Relaxed structures: P63/mmc Mg(0001) on Pnma SrRuO3(100)

10 cells of Mg(0001) on 2 of SrRuO3(100), with [1-100] along [001]; the film is strained by +2.3% and −0.1% in the plane and −0.4% along its normal. The learned potential PET-MAD placed the film on the substrate, for up to three pairs of terminations. DFT then relaxed up to 6 Å on each side of the interface, with the rest of the substrate held and the rest of the film rigid, and the same atoms of each slab alone.

The interface (50 Mg, 60 O, 20 Ru and 20 Sr atoms), relaxed in r2SCAN+rVV10:
150
Lattice="5.5681 0 0 0 15.6963 0 0 0 40.32" pbc="T T F"
O 4.014 0.225 7.39
O 4.014 8.073 7.39
O 1.23 4.149 7.713
O 1.23 11.997 7.713
Sr 5.55 1.962 8.811
Sr 5.55 9.81 8.811
Ru 2.784 0 8.934
Ru 2.784 3.924 8.934
O 3.092 5.886 8.914
Ru 2.784 7.848 8.934
Ru 2.784 11.772 8.934
O 3.092 13.734 8.914
O 2.476 1.962 8.955
O 2.476 9.81 8.955
Sr 0.018 5.886 9.058
Sr 0.018 13.734 9.058
O 4.338 0.225 10.155
O 4.338 3.699 10.155
O 4.338 8.073 10.155
O 4.338 11.547 10.155
O 1.554 4.149 10.479
O 1.554 7.623 10.479
O 1.554 11.997 10.479
O 1.554 15.471 10.479
Sr 2.802 1.962 11.576
Sr 2.802 9.81 11.576
Ru 0 0 11.7
O 0.307 1.962 11.72
Ru 0 3.924 11.7
O 5.261 5.886 11.68
Ru 0 7.848 11.7
O 0.307 9.81 11.72
Ru 0 11.772 11.7
O 5.261 13.734 11.68
Sr 2.766 5.886 11.824
Sr 2.766 13.734 11.824
O 4.014 0.225 12.921
O 4.014 3.699 12.921
O 4.014 8.073 12.921
O 4.014 11.547 12.921
O 1.23 4.149 13.245
O 1.23 7.623 13.245
O 1.23 11.997 13.245
O 1.23 15.471 13.245
Sr 5.55 1.962 14.342
Sr 5.55 9.81 14.342
O 3.092 5.886 14.446
O 3.092 13.734 14.446
Ru 2.784 0 14.466
O 2.476 1.962 14.486
Ru 2.784 3.924 14.466
Ru 2.784 7.848 14.466
O 2.476 9.81 14.486
Ru 2.784 11.772 14.466
Sr 0.018 5.886 14.589
Sr 0.018 13.734 14.589
O 4.306 0.207 15.715
O 4.351 3.728 15.684
O 4.335 8.055 15.684
O 4.366 11.573 15.689
O 1.574 4.155 16.014
O 1.572 7.591 16.011
O 1.591 12.04 16.031
O 1.538 15.443 16.027
Sr 2.802 1.953 17.116
O 0.356 9.821 17.144
Sr 2.834 9.83 17.084
O 0.308 1.953 17.163
Ru 5.564 3.896 17.222
Ru 0.026 7.875 17.222
Ru 0.02 11.763 17.231
Ru 5.554 0.005 17.257
Sr 2.792 5.867 17.326
O 5.291 5.889 17.282
O 5.271 13.734 17.327
Sr 2.759 13.752 17.408
O 4.088 3.643 18.487
O 4.095 8.171 18.503
O 4.098 11.512 18.477
O 4.024 0.272 18.583
O 1.247 3.959 18.794
O 1.234 7.764 18.774
O 1.178 15.619 18.806
O 1.268 11.877 18.852
Sr 5.526 1.976 19.69
Sr 0.027 5.868 19.75
Sr 0.029 9.849 19.692
O 3.08 5.879 19.889
Sr 5.552 13.699 19.858
O 3.036 13.719 20.011
Ru 2.951 7.831 20.09
Ru 2.679 3.964 20.189
Ru 2.828 11.746 20.193
Ru 2.838 15.665 20.224
O 2.572 9.793 20.504
O 2.604 1.944 20.61
O 4.58 11.657 21.435
O 4.252 4.17 21.636
O 1.725 7.41 21.727
O 1.428 15.246 21.854
Mg 2.994 5.849 22.054
Mg 3.208 2.637 22.435
Mg 2.803 9.053 22.401
Mg 0.394 4.087 22.591
Mg 0.093 7.709 22.722
Mg 0.304 10.971 22.755
Mg 3.255 12.228 22.789
Mg 3.218 15.284 22.836
Mg 0.484 0.981 22.867
Mg 0.614 13.868 23.03
Mg 1.383 2.794 25.226
Mg 1.305 5.924 25.212
Mg 1.299 9.121 25.247
Mg 4.145 1.262 25.275
Mg 4.107 4.408 25.265
Mg 4.037 7.472 25.266
Mg 4.105 10.586 25.307
Mg 4.165 13.775 25.316
Mg 1.379 12.217 25.387
Mg 1.398 15.37 25.509
Mg 0.387 1.229 27.874
Mg 3.171 2.798 27.874
Mg 0.387 4.368 27.874
Mg 3.171 5.938 27.874
Mg 0.387 7.507 27.874
Mg 3.171 9.077 27.874
Mg 0.387 10.646 27.874
Mg 3.171 12.216 27.874
Mg 0.387 13.786 27.874
Mg 3.171 15.355 27.874
Mg 4.128 1.224 30.457
Mg 1.343 2.794 30.457
Mg 4.128 4.364 30.457
Mg 1.343 5.933 30.457
Mg 4.128 7.503 30.457
Mg 1.343 9.072 30.457
Mg 4.128 10.642 30.457
Mg 1.343 12.212 30.457
Mg 4.128 13.781 30.457
Mg 1.343 15.351 30.457
Mg 0.388 1.228 33.059
Mg 3.172 2.798 33.059
Mg 0.388 4.368 33.059
Mg 3.172 5.937 33.059
Mg 0.388 7.507 33.059
Mg 3.172 9.077 33.059
Mg 0.388 10.646 33.059
Mg 3.172 12.216 33.059
Mg 0.388 13.785 33.059
Mg 3.172 15.355 33.059

The slab of Pnma SrRuO3(100) alone (60 O, 20 Ru and 20 Sr atoms), relaxed in r2SCAN+rVV10:
100
Lattice="5.5681 0 0 0 15.6963 0 0 0 28" pbc="T T F"
O 4.014 0.225 6.924
O 4.014 8.073 6.924
O 1.23 4.149 7.247
O 1.23 11.997 7.247
Sr 5.55 1.962 8.345
Sr 5.55 9.81 8.345
O 3.092 5.886 8.448
O 3.092 13.734 8.448
Ru 2.784 0 8.468
O 2.476 1.962 8.489
Ru 2.784 3.924 8.468
Ru 2.784 7.848 8.468
O 2.476 9.81 8.489
Ru 2.784 11.772 8.468
Sr 0.018 5.886 8.592
Sr 0.018 13.734 8.592
O 4.338 0.225 9.69
O 4.338 3.699 9.69
O 4.338 8.073 9.69
O 4.338 11.547 9.69
O 1.554 4.149 10.013
O 1.554 7.623 10.013
O 1.554 11.997 10.013
O 1.554 15.471 10.013
Sr 2.802 1.962 11.111
Sr 2.802 9.81 11.111
Ru 0 0 11.234
Ru 0 3.924 11.234
O 5.261 5.886 11.214
Ru 0 7.848 11.234
Ru 0 11.772 11.234
O 5.261 13.734 11.214
O 0.307 1.962 11.254
O 0.307 9.81 11.254
Sr 2.766 5.886 11.358
Sr 2.766 13.734 11.358
O 4.014 0.225 12.455
O 4.014 3.699 12.455
O 4.014 8.073 12.455
O 4.014 11.547 12.455
O 1.23 4.149 12.779
O 1.23 7.623 12.779
O 1.23 11.997 12.779
O 1.23 15.471 12.779
Sr 5.55 1.962 13.876
Sr 5.55 9.81 13.876
Ru 2.784 0 14
O 2.476 1.962 14.02
Ru 2.784 3.924 14
O 3.092 5.886 13.98
Ru 2.784 7.848 14
O 2.476 9.81 14.02
Ru 2.784 11.772 14
O 3.092 13.734 13.98
Sr 0.018 5.886 14.124
Sr 0.018 13.734 14.124
O 4.39 3.725 15.179
O 4.39 11.573 15.179
O 4.223 0.239 15.314
O 4.223 8.087 15.314
O 1.454 7.609 15.431
O 1.454 15.457 15.431
O 1.608 4.14 15.566
O 1.608 11.988 15.566
Ru 0.013 0.026 16.763
Sr 2.812 1.931 16.751
O 0.29 1.989 16.784
Ru 0.018 3.939 16.755
O 5.294 5.911 16.752
Ru 0.013 7.874 16.763
O 0.29 9.837 16.784
Sr 2.812 9.779 16.751
Ru 0.018 11.787 16.755
O 5.294 13.76 16.752
Sr 2.783 5.913 16.884
Sr 2.783 13.761 16.884
O 4.019 3.808 17.869
O 4.019 11.657 17.869
O 1.441 7.726 18.026
O 1.441 15.574 18.026
O 4.267 0.185 18.295
O 4.267 8.033 18.295
O 1.191 4.133 18.398
O 1.191 11.981 18.398
Sr 0.026 2.03 19.492
Sr 0.026 9.878 19.493
O 2.61 2.038 19.566
Ru 2.889 3.983 19.611
O 2.952 5.958 19.608
Sr 5.534 5.986 19.558
O 2.61 9.886 19.566
Ru 2.889 11.831 19.611
O 2.952 13.807 19.608
Sr 5.534 13.834 19.558
Ru 2.664 0.069 19.657
Ru 2.664 7.917 19.657
O 4.426 3.917 20.602
O 4.426 11.764 20.603
O 1.167 0.022 20.701
O 1.167 7.869 20.701

The strained slab of P63/mmc Mg(0001) alone (50 Mg atoms), relaxed in r2SCAN+rVV10:
50
Lattice="5.5681 0 0 0 15.6963 0 0 0 24" pbc="T T F"
Mg 0.271 1.298 6.821
Mg 3.056 2.869 6.819
Mg 0.273 4.439 6.819
Mg 3.055 6.008 6.82
Mg 0.272 7.577 6.819
Mg 3.054 9.147 6.819
Mg 0.272 10.716 6.818
Mg 3.057 12.288 6.819
Mg 0.271 13.857 6.819
Mg 3.055 15.427 6.82
Mg 4.014 1.297 9.42
Mg 1.232 2.867 9.42
Mg 4.017 4.436 9.42
Mg 1.233 6.007 9.42
Mg 4.016 7.575 9.419
Mg 1.232 9.147 9.421
Mg 4.015 10.715 9.42
Mg 1.231 12.286 9.418
Mg 4.016 13.855 9.422
Mg 1.231 15.424 9.421
Mg 0.27 1.296 11.997
Mg 3.054 2.866 11.997
Mg 0.27 4.436 11.997
Mg 3.054 6.005 11.997
Mg 0.27 7.575 11.997
Mg 3.054 9.145 11.997
Mg 0.27 10.714 11.997
Mg 3.054 12.284 11.997
Mg 0.27 13.854 11.997
Mg 3.054 15.423 11.997
Mg 4.01 1.292 14.58
Mg 1.226 2.862 14.58
Mg 4.01 4.431 14.58
Mg 1.226 6.001 14.58
Mg 4.01 7.571 14.58
Mg 1.226 9.14 14.58
Mg 4.01 10.71 14.58
Mg 1.226 12.28 14.58
Mg 4.01 13.849 14.58
Mg 1.226 15.419 14.58
Mg 0.271 1.296 17.182
Mg 3.055 2.866 17.182
Mg 0.271 4.436 17.182
Mg 3.055 6.005 17.182
Mg 0.271 7.575 17.182
Mg 3.055 9.144 17.182
Mg 0.271 10.714 17.182
Mg 3.055 12.284 17.182
Mg 0.271 13.853 17.182
Mg 3.055 15.423 17.182

The interface (50 Mg, 60 O, 20 Ru and 20 Sr atoms), relaxed in r2SCAN+rVV10:
150
Lattice="5.5681 0 0 0 15.6963 0 0 0 38.4" pbc="T T F"
O 1.23 4.149 6.596
O 1.23 7.623 6.596
O 1.23 11.997 6.596
O 1.23 15.471 6.596
Sr 5.55 1.962 7.694
Sr 5.55 9.81 7.694
Ru 2.784 0 7.817
O 2.476 1.962 7.838
Ru 2.784 3.924 7.817
O 3.092 5.886 7.797
Ru 2.784 7.848 7.817
O 2.476 9.81 7.838
Ru 2.784 11.772 7.817
O 3.092 13.734 7.797
Sr 0.018 5.886 7.941
Sr 0.018 13.734 7.941
O 4.338 0.225 9.038
O 4.338 3.699 9.038
O 4.338 8.073 9.038
O 4.338 11.547 9.038
O 1.554 4.149 9.362
O 1.554 7.623 9.362
O 1.554 11.997 9.362
O 1.554 15.471 9.362
Sr 2.802 1.962 10.459
Sr 2.802 9.81 10.459
Ru 0 0 10.583
O 0.307 1.962 10.603
Ru 0 3.924 10.583
O 5.261 5.886 10.563
Ru 0 7.848 10.583
O 0.307 9.81 10.603
Ru 0 11.772 10.583
O 5.261 13.734 10.563
Sr 2.766 5.886 10.707
Sr 2.766 13.734 10.707
O 4.014 0.225 11.804
O 4.014 3.699 11.804
O 4.014 8.073 11.804
O 4.014 11.547 11.804
O 1.23 4.149 12.128
O 1.23 7.623 12.128
O 1.23 11.997 12.128
O 1.23 15.471 12.128
Sr 5.55 1.962 13.225
Sr 5.55 9.81 13.225
Ru 2.784 0 13.349
Ru 2.784 3.924 13.349
O 3.092 5.886 13.329
Ru 2.784 7.848 13.349
Ru 2.784 11.772 13.349
O 3.092 13.734 13.329
O 2.476 1.962 13.369
O 2.476 9.81 13.369
Sr 0.018 5.886 13.472
Sr 0.018 13.734 13.472
O 4.353 3.676 14.519
O 4.354 8.096 14.518
O 4.357 0.238 14.578
O 4.357 11.533 14.578
O 1.567 4.112 14.888
O 1.567 7.66 14.888
O 1.561 11.975 14.918
O 1.562 15.492 14.919
Sr 2.76 1.932 16.048
O 5.198 5.885 15.992
Sr 2.76 9.839 16.047
Ru 5.507 3.916 16.07
Ru 5.507 7.855 16.069
O 5.205 13.733 16.069
O 0.251 1.952 16.16
O 0.252 9.818 16.16
Ru 5.529 11.785 16.16
Ru 5.529 15.682 16.16
Sr 2.645 5.885 16.262
Sr 2.632 13.733 16.288
O 3.97 3.837 17.286
O 3.97 7.933 17.285
O 4.003 0.073 17.387
O 4.003 11.697 17.387
O 1.083 4.18 17.656
O 1.083 7.589 17.657
O 1.133 12.105 17.829
O 1.133 15.362 17.829
Sr 5.239 2.027 18.532
Sr 5.146 5.885 18.519
Sr 5.239 9.742 18.531
Sr 5.005 13.733 18.615
O 2.386 2.031 18.789
O 2.384 9.738 18.789
Ru 2.392 3.955 19.12
Ru 2.392 7.816 19.119
O 2.689 5.886 19.152
Ru 2.359 0.191 19.377
Ru 2.359 11.576 19.376
O 2.926 13.731 20.28
O 4.172 4.057 20.442
O 4.172 7.711 20.441
O 4.2 0.859 20.538
O 4.2 10.907 20.538
Mg 3.267 5.884 21.08
Mg 3.18 2.45 21.157
Mg 3.182 9.315 21.161
Mg 0.427 4.114 21.27
Mg 0.428 7.653 21.27
Mg 1.177 13.73 21.343
Mg 0.497 0.821 21.362
Mg 0.498 10.944 21.362
Mg 3.553 12.326 21.668
Mg 3.552 15.136 21.668
Mg 2.347 4.297 23.922
Mg 5.144 5.882 23.913
Mg 2.347 7.466 23.922
Mg 2.344 1.156 24.023
Mg 5.131 2.668 23.981
Mg 5.131 9.095 23.981
Mg 2.344 10.607 24.023
Mg 5.238 12.215 24.112
Mg 5.238 15.244 24.111
Mg 2.425 13.73 24.167
Mg 0.564 1.173 26.585
Mg 3.349 2.743 26.585
Mg 0.564 4.312 26.585
Mg 3.349 5.882 26.585
Mg 0.564 7.452 26.585
Mg 3.349 9.021 26.585
Mg 0.564 10.591 26.585
Mg 3.349 12.161 26.585
Mg 0.564 13.73 26.585
Mg 3.349 15.3 26.585
Mg 2.392 1.169 29.168
Mg 5.176 2.738 29.168
Mg 2.392 4.308 29.168
Mg 5.176 5.878 29.168
Mg 2.392 7.447 29.168
Mg 5.176 9.017 29.168
Mg 2.392 10.586 29.168
Mg 5.176 12.156 29.168
Mg 2.392 13.726 29.168
Mg 5.176 15.295 29.168
Mg 0.563 1.173 31.769
Mg 3.348 2.743 31.769
Mg 0.563 4.312 31.769
Mg 3.348 5.882 31.769
Mg 0.563 7.451 31.769
Mg 3.348 9.021 31.769
Mg 0.563 10.591 31.769
Mg 3.348 12.16 31.769
Mg 0.563 13.73 31.769
Mg 3.348 15.3 31.769
